Relaxed structures from a DFT study of interstitial B at the 30° Shockley partial in Si (Fd-3m)

They can include metastable forms and reference structures, such as a clean host or a free molecule. Learned potentials proposed many of the starting structures, and made any amorphous part.

The defect in the dipole's cell (BSi576, charge +1), relaxed in r2SCAN:
577
Lattice="20.5541 -18.8822 0.9265 19.5229 18.8822 -0.7957 0 0 15.3992" pbc="T T T"
Si 11.993 9.026 -0.319
Si 27.567 9.824 -0.263
Si 16.501 5.886 -0.152
Si 25.381 6.673 -0.165
Si 25.362 9.021 -0.18
Si 14.232 9.809 -0.21
Si 14.258 12.178 -0.195
Si 16.552 3.53 -0.082
Si 23.225 3.53 -0.058
Si 23.172 5.882 -0.117
Si 18.726 6.666 -0.121
Si 18.708 9.022 -0.141
Si 20.931 9.805 -0.134
Si 20.941 12.161 -0.111
Si 23.16 12.948 -0.134
Si 16.5 12.952 -0.126
Si 16.559 15.312 -0.058
Si 23.195 15.304 -0.072
Si 21.018 2.74 -0.038
Si 18.801 16.105 -0.029
Si 12.381 -0.411 0.141
Si 18.916 -0.398 0.086
Si 14.553 0.389 0.071
Si 21.122 0.386 0.07
Si 12.422 -2.778 0.266
Si 25.742 -2.756 0.272
Si 28.083 -6.67 0.41
Si 10.288 -6.034 0.435
Si 10.284 -3.726 0.435
Si 30.32 -5.854 0.513
Si 30.326 -3.466 0.472
Si 8.048 -6.726 0.554
Si 5.878 -2.773 0.667
Si 32.594 -2.716 0.813
Si 5.956 -0.393 0.841
Si 3.793 0.409 0.927
Si 39.545 -0.408 1.044
Si 37.35 0.4 1.091
Si 32.801 -0.368 1.234
Si 4.067 2.763 1.156
Si 6.334 3.528 1.24
Si 6.377 5.892 1.318
Si 33.113 3.62 1.433
Si 33.134 5.958 1.479
Si 8.627 6.643 1.519
Si 28.68 6.756 1.646
Si 28.68 9.085 1.649
Si 10.876 9.832 1.58
Si 9.186 -0.624 1.715
Si 10.951 2.693 1.681
Si 30.906 2.891 1.681
Si 13.137 5.877 1.68
Si 15.359 9.026 1.728
Si 13.175 3.514 1.763
Si 26.536 3.553 1.818
Si 19.842 5.881 1.815
Si 26.495 5.907 1.756
Si 15.368 6.665 1.756
Si 22.059 6.664 1.808
Si 22.037 9.017 1.79
Si 17.591 9.806 1.779
Si 24.253 9.8 1.755
Si 24.254 12.149 1.775
Si 17.61 12.165 1.801
Si 19.839 12.95 1.822
Si 17.68 2.744 1.867
Si 24.34 2.748 1.873
Si 19.897 3.526 1.876
Si 19.891 15.307 1.888
Si 22.116 16.105 1.875
Si 15.599 -0.399 2.045
Si 22.245 -0.404 2.004
Si 28.814 -0.387 2.001
Si 11.246 0.367 2.038
Si 17.804 0.392 2.009
Si 24.437 0.393 1.989
Si 17.971 -16.116 2.089
Si 20.195 -15.32 2.071
Si 20.241 -12.962 2.147
Si 20.173 -3.538 2.119
Si 15.726 -2.752 2.131
Si 22.388 -2.756 2.13
Si 15.823 -12.152 2.202
Si 22.471 -12.18 2.165
Si 15.822 -9.803 2.229
Si 22.485 -9.821 2.197
Si 18.038 -9.024 2.192
Si 24.718 -9.044 2.246
Si 18.013 -6.672 2.181
Si 24.704 -6.683 2.227
Si 13.571 -5.901 2.244
Si 20.23 -5.891 2.173
Si 13.528 -3.549 2.193
Si 26.894 -3.535 2.233
Si 26.935 -5.897 2.307
Si 9.169 -2.884 2.327
Si 29.118 -2.715 2.32
Si 30.879 0.62 2.255
Si 29.2 -9.857 2.404
Si 11.386 -9.055 2.353
Si 11.375 -6.718 2.373
Si 31.452 -6.67 2.467
Si 6.942 -5.956 2.499
Si 6.961 -3.617 2.543
Si 33.7 -5.911 2.648
Si 33.749 -3.546 2.714
Si 7.255 0.364 2.694
Si 36.016 -2.776 2.801
Si 2.726 -0.408 2.842
Si 0.54 0.4 2.883
Si 36.295 -0.421 3.01
Si 34.133 0.391 3.062
Si 7.478 2.704 3.149
Si 34.207 2.767 3.294
Si 32.027 6.726 3.425
Si 9.748 3.43 3.537
Si 9.753 5.821 3.478
Si 11.994 9.023 3.532
Si 29.788 3.726 3.569
Si 29.788 6.035 3.559
Si 11.989 6.643 3.579
Si 14.234 9.804 3.641
Si 27.574 9.828 3.599
Si 14.319 2.736 3.731
Si 27.652 2.772 3.737
Si 16.495 5.884 3.701
Si 23.177 5.886 3.735
Si 18.722 6.665 3.731
Si 25.385 6.68 3.688
Si 18.707 9.023 3.71
Si 25.364 9.03 3.673
Si 20.931 9.807 3.717
Si 14.26 12.171 3.655
Si 20.945 12.164 3.739
Si 16.5 12.947 3.728
Si 23.167 12.95 3.716
Si 21.022 2.742 3.813
Si 16.545 3.526 3.772
Si 23.229 3.532 3.794
Si 16.559 15.305 3.796
Si 23.215 15.308 3.775
Si 18.797 16.103 3.825
Si 18.947 -0.396 3.933
Si 25.521 -0.401 3.941
Si 21.146 0.39 3.923
Si 27.693 0.406 3.89
Si 21.283 -16.116 3.986
Si 16.889 -15.31 4.035
Si 23.523 -15.322 4.015
Si 19.054 -2.75 4.034
Si 12.227 -0.427 4.048
Si 14.441 0.387 3.952
Si 16.92 -12.954 4.106
Si 23.578 -12.963 4.092
Si 19.14 -12.17 4.08
Si 19.146 -9.814 4.113
Si 21.37 -9.034 4.119
Si 21.348 -6.677 4.106
Si 16.902 -5.89 4.107
Si 23.574 -5.9 4.137
Si 16.847 -3.538 4.056
Si 23.521 -3.544 4.075
Si 12.416 -2.772 4.124
Si 25.74 -2.749 4.12
Si 25.82 -12.19 4.16
Si 12.509 -9.826 4.245
Si 25.843 -9.823 4.184
Si 14.714 -9.024 4.164
Si 14.692 -6.676 4.156
Si 28.084 -9.045 4.301
Si 28.091 -6.666 4.256
Si 10.243 -5.909 4.294
Si 10.225 -3.549 4.3
Si 30.346 -3.461 4.294
Si 8.042 -6.712 4.414
Si 30.33 -5.849 4.351
Si 5.918 -2.794 4.512
Si 32.635 -2.744 4.633
Si 6.13 -0.431 4.633
Si 3.921 0.39 4.737
Si 30.944 0.612 4.72
Si 33.005 -0.409 4.948
Si 39.524 -0.412 4.925
Si 37.346 0.398 4.972
Si 4.084 2.754 4.998
Si 6.347 3.517 5.075
Si 33.14 3.62 5.24
Si 6.385 5.885 5.159
Si 33.144 5.957 5.319
Si 30.944 2.864 5.382
Si 8.631 6.642 5.364
Si 10.875 9.835 5.428
Si 10.923 2.679 5.546
Si 13.127 5.867 5.535
Si 28.692 6.732 5.516
Si 28.686 9.067 5.512
Si 13.159 3.5 5.619
Si 26.498 5.902 5.608
Si 15.361 6.659 5.61
Si 15.356 9.022 5.581
Si 22.036 9.017 5.641
Si 17.589 9.803 5.631
Si 24.251 9.798 5.608
Si 24.248 12.146 5.632
Si 29.003 -0.358 5.726
Si 17.685 2.745 5.716
Si 24.344 2.745 5.726
Si 19.9 3.528 5.727
Si 26.539 3.55 5.658
Si 19.844 5.882 5.665
Si 22.06 6.665 5.658
Si 17.612 12.163 5.653
Si 19.841 12.95 5.672
Si 19.896 15.308 5.735
Si 22.123 16.107 5.719
Si 17.826 0.393 5.837
Si 17.968 -16.115 5.939
Si 20.192 -15.315 5.925
Si 15.63 -0.4 5.853
Si 22.248 -0.403 5.873
Si 24.444 0.392 5.858
Si 20.24 -12.958 5.998
Si 22.469 -12.173 6.017
Si 15.83 -12.149 6.044
Si 22.488 -9.814 6.047
Si 18.04 -9.023 6.043
Si 18.014 -6.671 6.035
Si 20.231 -5.891 6.025
Si 13.533 -3.554 6.042
Si 20.174 -3.537 5.971
Si 15.73 -2.753 5.973
Si 22.39 -2.756 5.981
Si 11.09 0.348 5.988
Si 15.825 -9.801 6.078
Si 24.722 -9.035 6.096
Si 24.715 -6.672 6.075
Si 13.576 -5.905 6.086
Si 26.919 -3.516 6.072
Si 29.156 -2.695 6.141
Si 11.387 -9.062 6.175
Si 11.378 -6.726 6.173
Si 26.95 -5.883 6.151
Si 29.202 -9.858 6.251
Si 31.449 -6.665 6.314
Si 9.143 -2.873 6.306
Si 6.934 -5.956 6.362
Si 6.942 -3.62 6.427
Si 33.7 -5.919 6.497
Si 33.753 -3.559 6.559
Si 7.09 0.393 6.648
Si 36.01 -2.777 6.652
Si 2.777 -0.406 6.651
Si 0.584 0.398 6.71
Si 36.232 -0.415 6.873
Si 34.06 0.422 6.89
Si 9.141 -0.62 6.96
Si 7.449 2.723 7.019
Si 34.185 2.781 7.133
Si 9.746 5.828 7.332
Si 32.032 6.725 7.265
Si 9.733 3.44 7.393
Si 29.848 3.563 7.374
Si 29.832 5.921 7.393
Si 11.984 6.647 7.43
Si 11.992 9.027 7.382
Si 27.569 9.82 7.447
Si 25.385 6.668 7.539
Si 25.363 9.018 7.523
Si 14.233 9.806 7.494
Si 14.26 12.174 7.508
Si 14.331 2.736 7.577
Si 27.665 2.765 7.574
Si 16.55 3.532 7.62
Si 23.231 3.529 7.645
Si 16.499 5.888 7.551
Si 23.174 5.881 7.585
Si 18.724 6.667 7.582
Si 18.706 9.023 7.562
Si 20.929 9.806 7.569
Si 20.939 12.163 7.593
Si 23.158 12.949 7.569
Si 16.501 12.951 7.578
Si 16.561 15.311 7.646
Si 23.193 15.305 7.631
Si 27.856 0.419 7.665
Si 21.023 2.739 7.665
Si 18.803 16.105 7.675
Si 21.291 -16.116 7.831
Si 12.378 -0.411 7.842
Si 18.919 -0.398 7.792
Si 25.641 -0.399 7.755
Si 14.549 0.389 7.772
Si 21.127 0.386 7.779
Si 16.879 -15.31 7.882
Si 23.531 -15.324 7.857
Si 23.582 -12.965 7.936
Si 19.138 -12.169 7.931
Si 16.841 -3.536 7.908
Si 23.532 -3.537 7.92
Si 19.049 -2.75 7.885
Si 16.917 -12.953 7.954
Si 25.825 -12.195 8.004
Si 19.148 -9.813 7.962
Si 25.845 -9.826 8.031
Si 14.709 -9.029 8.013
Si 21.372 -9.031 7.969
Si 14.683 -6.679 8.009
Si 21.355 -6.674 7.955
Si 16.894 -5.889 7.958
Si 23.582 -5.895 7.984
Si 12.421 -2.778 7.967
Si 25.759 -2.749 7.96
Si 12.495 -9.812 8.093
Si 28.084 -9.045 8.149
Si 28.09 -6.665 8.104
Si 10.287 -6.034 8.136
Si 10.283 -3.726 8.136
Si 30.337 -3.453 8.137
Si 30.326 -5.844 8.201
Si 8.049 -6.729 8.261
Si 5.876 -2.771 8.371
Si 32.623 -2.757 8.47
Si 5.951 -0.391 8.546
Si 3.787 0.41 8.635
Si 32.956 -0.42 8.754
Si 39.552 -0.409 8.759
Si 37.36 0.4 8.8
Si 4.065 2.763 8.858
Si 6.333 3.528 8.941
Si 6.377 5.893 9.018
Si 33.134 3.618 9.099
Si 33.142 5.958 9.167
Si 8.626 6.645 9.218
Si 30.93 2.895 9.331
Si 28.708 6.703 9.329
Si 28.693 9.047 9.344
Si 10.874 9.838 9.279
Si 9.185 -0.624 9.415
Si 10.95 2.693 9.38
Si 13.136 5.878 9.381
Si 15.357 9.029 9.434
Si 13.174 3.515 9.464
Si 26.56 3.536 9.511
Si 19.843 5.88 9.515
Si 26.51 5.891 9.453
Si 15.367 6.667 9.459
Si 22.06 6.663 9.508
Si 22.038 9.016 9.49
Si 17.589 9.808 9.482
Si 24.253 9.799 9.455
Si 24.254 12.148 9.475
Si 17.607 12.168 9.506
Si 19.836 12.952 9.525
Si 31.025 0.564 9.6
Si 17.681 2.743 9.567
Si 24.359 2.741 9.57
Si 19.898 3.526 9.576
Si 19.887 15.309 9.593
Si 22.112 16.106 9.579
Si 15.597 -0.4 9.745
Si 22.287 -0.402 9.696
Si 28.883 -0.383 9.669
Si 11.245 0.367 9.738
Si 17.802 0.391 9.71
Si 24.499 0.389 9.668
Si 17.966 -16.114 9.783
Si 20.193 -15.318 9.771
Si 20.241 -12.961 9.846
Si 20.179 -3.535 9.817
Si 15.725 -2.754 9.83
Si 22.398 -2.755 9.826
Si 15.83 -12.151 9.896
Si 22.471 -12.178 9.865
Si 15.825 -9.803 9.927
Si 22.487 -9.819 9.896
Si 18.041 -9.023 9.89
Si 24.72 -9.042 9.944
Si 18.017 -6.67 9.88
Si 24.709 -6.679 9.924
Si 13.57 -5.905 9.943
Si 20.234 -5.889 9.871
Si 13.527 -3.552 9.893
Si 26.904 -3.53 9.923
Si 11.388 -9.064 10.049
Si 26.942 -5.894 10.002
Si 9.169 -2.883 10.027
Si 29.133 -2.715 9.995
Si 29.199 -9.855 10.103
Si 11.375 -6.725 10.071
Si 31.446 -6.661 10.164
Si 6.941 -5.955 10.201
Si 6.96 -3.617 10.244
Si 33.696 -5.91 10.35
Si 33.745 -3.543 10.407
Si 7.255 0.366 10.394
Si 36.008 -2.769 10.502
Si 2.718 -0.407 10.553
Si 0.528 0.399 10.601
Si 36.266 -0.409 10.721
Si 34.085 0.41 10.7
Si 7.478 2.706 10.849
Si 34.187 2.784 10.992
Si 32.032 6.713 11.117
Si 9.748 3.432 11.236
Si 9.753 5.823 11.177
Si 11.992 9.028 11.232
Si 29.816 3.65 11.271
Si 29.805 5.981 11.258
Si 11.988 6.647 11.278
Si 14.229 9.812 11.345
Si 27.581 9.813 11.287
Si 14.318 2.735 11.43
Si 27.662 2.762 11.449
Si 16.495 5.883 11.401
Si 23.183 5.881 11.43
Si 18.721 6.664 11.43
Si 25.393 6.672 11.382
Si 18.706 9.022 11.409
Si 25.369 9.023 11.369
Si 20.93 9.806 11.416
Si 14.251 12.183 11.363
Si 20.945 12.164 11.439
Si 23.167 12.95 11.415
Si 16.493 12.954 11.431
B 31.352 0.444 11.509
Si 21.028 2.74 11.509
Si 16.544 3.525 11.47
Si 23.237 3.527 11.488
Si 16.545 15.315 11.502
Si 23.215 15.308 11.475
Si 18.786 16.105 11.529
Si 18.956 -0.397 11.624
Si 25.575 -0.4 11.636
Si 21.161 0.387 11.608
Si 27.772 0.405 11.589
Si 21.277 -16.116 11.688
Si 16.884 -15.313 11.735
Si 23.519 -15.322 11.716
Si 19.056 -2.751 11.731
Si 12.227 -0.429 11.747
Si 14.439 0.386 11.651
Si 16.916 -12.954 11.806
Si 23.575 -12.964 11.793
Si 19.138 -12.172 11.78
Si 19.145 -9.814 11.812
Si 21.37 -9.034 11.818
Si 21.35 -6.677 11.805
Si 16.903 -5.892 11.806
Si 23.577 -5.9 11.834
Si 16.848 -3.539 11.754
Si 23.527 -3.542 11.772
Si 12.416 -2.774 11.823
Si 25.751 -2.752 11.814
Si 25.818 -12.191 11.86
Si 12.508 -9.835 11.942
Si 25.841 -9.824 11.883
Si 14.714 -9.029 11.862
Si 14.692 -6.679 11.855
Si 28.081 -9.047 12.001
Si 28.084 -6.668 11.956
Si 10.245 -5.913 11.992
Si 10.225 -3.553 11.998
Si 30.315 -3.46 11.993
Si 8.046 -6.723 12.107
Si 30.32 -5.851 12.054
Si 5.918 -2.792 12.211
Si 32.601 -2.766 12.328
Si 6.133 -0.431 12.332
Si 3.925 0.391 12.438
Si 32.955 -0.431 12.622
Si 39.486 -0.409 12.64
Si 37.292 0.401 12.701
Si 4.084 2.754 12.697
Si 6.347 3.518 12.774
Si 6.385 5.886 12.859
Si 33.163 3.644 12.964
Si 33.145 5.979 13.027
Si 8.631 6.643 13.064
Si 10.873 9.837 13.129
Si 10.923 2.679 13.245
Si 30.946 3.004 13.206
Si 13.127 5.867 13.234
Si 28.696 6.721 13.205
Si 28.688 9.059 13.202
Si 30.843 0.678 13.311
Si 13.159 3.5 13.317
Si 26.5 5.9 13.306
Si 15.361 6.659 13.308
Si 15.356 9.023 13.28
Si 22.038 9.015 13.337
Si 17.589 9.804 13.329
Si 24.253 9.796 13.302
Si 24.25 12.145 13.328
Si 17.685 2.744 13.412
Si 24.343 2.743 13.425
Si 19.901 3.526 13.421
Si 26.539 3.547 13.364
Si 19.846 5.88 13.361
Si 22.062 6.662 13.352
Si 17.611 12.164 13.35
Si 19.841 12.95 13.37
Si 19.894 15.308 13.433
Si 22.123 16.106 13.417
Si 15.632 -0.401 13.549
Si 17.829 0.392 13.529
Si 24.45 0.39 13.543
Si 17.955 -16.115 13.644
Si 20.184 -15.318 13.626
Si 22.251 -0.404 13.56
Si 28.816 -0.433 13.576
Si 20.235 -12.961 13.699
Si 22.465 -12.176 13.717
Si 15.835 -12.143 13.748
Si 22.483 -9.818 13.747
Si 18.042 -9.021 13.743
Si 18.014 -6.669 13.734
Si 20.232 -5.89 13.724
Si 13.534 -3.555 13.741
Si 20.175 -3.536 13.669
Si 15.731 -2.754 13.671
Si 22.391 -2.756 13.678
Si 11.092 0.348 13.687
Si 15.826 -9.796 13.779
Si 24.717 -9.042 13.797
Si 24.705 -6.68 13.776
Si 13.576 -5.907 13.784
Si 26.893 -3.534 13.78
Si 11.388 -9.066 13.872
Si 11.379 -6.729 13.871
Si 26.939 -5.898 13.855
Si 29.137 -2.75 13.877
Si 29.2 -9.857 13.952
Si 31.44 -6.661 14.018
Si 9.144 -2.873 14.004
Si 6.936 -5.959 14.054
Si 6.944 -3.622 14.122
Si 33.685 -5.897 14.205
Si 33.724 -3.524 14.287
Si 2.776 -0.407 14.346
Si 7.095 0.394 14.345
Si 35.988 -2.764 14.359
Si 0.582 0.398 14.404
Si 36.132 -0.399 14.599
Si 9.144 -0.621 14.659
Si 33.914 0.444 14.69
Si 7.45 2.723 14.718
Si 34.169 2.796 14.869
Si 9.746 5.828 15.031
Si 32.026 6.734 14.979
Si 9.734 3.44 15.092
Si 29.807 5.98 15.124
Si 11.985 6.647 15.129
Si 29.812 3.641 15.17
Si 14.332 2.735 15.276
Si 27.645 2.772 15.291
Si 21.29 -16.117 15.53
Si 25.556 -0.406 15.485
Si 27.738 0.415 15.462
Si 16.874 -15.315 15.592
Si 23.531 -15.325 15.556
Si 23.581 -12.966 15.636
Si 19.133 -12.173 15.633
Si 16.841 -3.535 15.606
Si 23.52 -3.544 15.624
Si 19.049 -2.75 15.583
Si 16.91 -12.956 15.66
Si 25.823 -12.197 15.704
Si 19.144 -9.816 15.663
Si 25.842 -9.829 15.731
Si 14.709 -9.025 15.715
Si 21.368 -9.035 15.669
Si 14.683 -6.677 15.709
Si 21.349 -6.678 15.656
Si 16.894 -5.888 15.658
Si 23.575 -5.901 15.686
Si 12.494 -9.805 15.797
Si 28.081 -9.049 15.851
